Relaxed structures: R-3 MgTiO3(0001) on R-3c Cr2O3(0001)

1 cell of MgTiO3(0001) on 1 of Cr2O3(0001), with [2-1-10] along [1-210]; the film is strained by −2.0% and −2.0% in the plane and +1.6% along its normal. The learned potential PET-MAD placed the film on the substrate, for up to three pairs of terminations. DFT then relaxed up to 6 Å on each side of the interface, with the rest of the substrate held and the rest of the film rigid, and the same atoms of each slab alone.

The interface (16 Cr, 8 Mg, 48 O and 8 Ti atoms), relaxed in r2SCAN+rVV10:
80
Lattice="4.943 0 0 -2.4715 4.2808 0 0 0 50.4" pbc="T T F"
Cr -0.002 2.854 7.687
O 1.537 0.067 7.846
O 4.116 1.299 7.846
O 1.758 2.915 7.845
Cr 2.471 1.427 8.755
Cr 4.942 0 9.102
O 3.24 0.105 10.102
O 0.944 1.421 10.103
O 3.231 2.754 10.103
Cr -0.001 2.854 10.954
Cr 2.471 1.427 11.532
O -0.76 1.537 12.373
O 1.521 2.854 12.373
O -0.76 4.171 12.373
Cr 0 0 13.321
Cr 0 2.854 13.695
O 3.423 0 14.644
O 0.76 1.317 14.644
O -1.711 2.964 14.644
Cr 2.471 1.427 15.592
Cr 0 0 15.966
O 1.711 0.11 16.915
O 3.992 1.427 16.915
O 1.711 2.744 16.915
Cr 0 2.854 17.863
Cr 2.471 1.427 18.237
O 0.76 1.537 19.186
O -1.521 2.854 19.186
O 0.76 4.171 19.186
Cr 0 0 20.125
Cr 0 2.854 20.502
O 1.522 0.008 21.439
O 4.174 1.316 21.438
O 1.716 2.959 21.439
Cr 2.47 1.428 22.4
Cr 4.942 0.001 22.743
O 3.232 0.088 23.701
O 0.928 1.439 23.701
O 3.249 2.758 23.701
Cr -0.002 2.856 24.568
Mg 2.469 1.429 25.07
O -0.687 1.521 26.039
O 1.496 2.931 26.039
O -0.817 4.117 26.039
Ti 4.94 0.003 26.842
Ti -0.003 2.857 27.483
O 0.694 1.345 28.282
O -1.66 3.009 28.282
O 0.958 4.216 28.282
Mg 2.469 1.43 29.224
Mg 4.94 0.003 29.769
O 1.78 0.076 30.707
O 3.986 1.513 30.707
O 1.639 2.702 30.707
Ti -0.003 2.858 31.539
Ti 2.469 1.43 32.136
O 0.827 1.586 32.969
O -1.52 2.776 32.968
O 0.683 4.211 32.969
Mg 4.94 0.004 33.898
Mg -0.003 2.857 34.451
O 1.514 0.086 35.381
O 4.111 1.275 35.38
O 1.78 2.929 35.381
Ti 2.469 1.431 36.213
Ti 4.94 0.003 36.81
O 3.299 0.159 37.642
O 0.952 1.349 37.641
O 3.155 2.784 37.642
Mg -0.004 2.858 38.596
Mg 2.468 1.431 39.109
O -0.713 1.493 40.082
O 1.534 2.924 40.081
O -0.83 4.154 40.082
Ti 4.939 0.002 40.965
Ti -0.003 2.855 41.46
O 0.64 1.375 42.321
O -1.607 3.037 42.319
O 0.957 4.154 42.318
Mg 2.468 1.428 42.746

The strained slab of R-3 MgTiO3(0001) alone (8 Mg, 24 O and 8 Ti atoms), relaxed in r2SCAN+rVV10:
40
Lattice="4.943 0 0 -2.4715 4.2808 0 0 0 30.24" pbc="T T F"
Mg 2.467 1.433 6.605
O -0.644 1.485 6.968
O 1.506 2.993 6.968
O -0.875 4.101 6.968
Ti 4.939 0.006 7.832
Ti -0.004 2.86 8.32
O 0.708 1.369 9.208
O -1.651 2.989 9.209
O 0.931 4.222 9.209
Mg 2.468 1.433 10.184
Mg -0.004 0.006 10.706
O 1.78 0.079 11.653
O 3.985 1.516 11.653
O 1.639 2.705 11.652
Ti -0.003 2.861 12.485
Ti 2.468 1.433 13.082
O 0.827 1.589 13.914
O -1.52 2.779 13.913
O 0.683 4.214 13.914
Mg -0.004 0.007 14.843
Mg -0.004 2.86 15.397
O 1.514 0.089 16.326
O 4.111 1.278 16.326
O 1.78 2.933 16.326
Ti 2.468 1.434 17.158
Ti -0.003 0.006 17.755
O 3.298 0.162 18.588
O 0.951 1.352 18.587
O 3.154 2.787 18.588
Mg -0.004 2.861 19.542
Mg 2.467 1.434 20.054
O -0.714 1.496 21.028
O 1.533 2.927 21.027
O -0.83 4.157 21.027
Ti 4.939 0.005 21.911
Ti -0.004 2.858 22.405
O 0.64 1.378 23.267
O -1.608 3.041 23.265
O 0.956 4.157 23.264
Mg 2.468 1.431 23.692
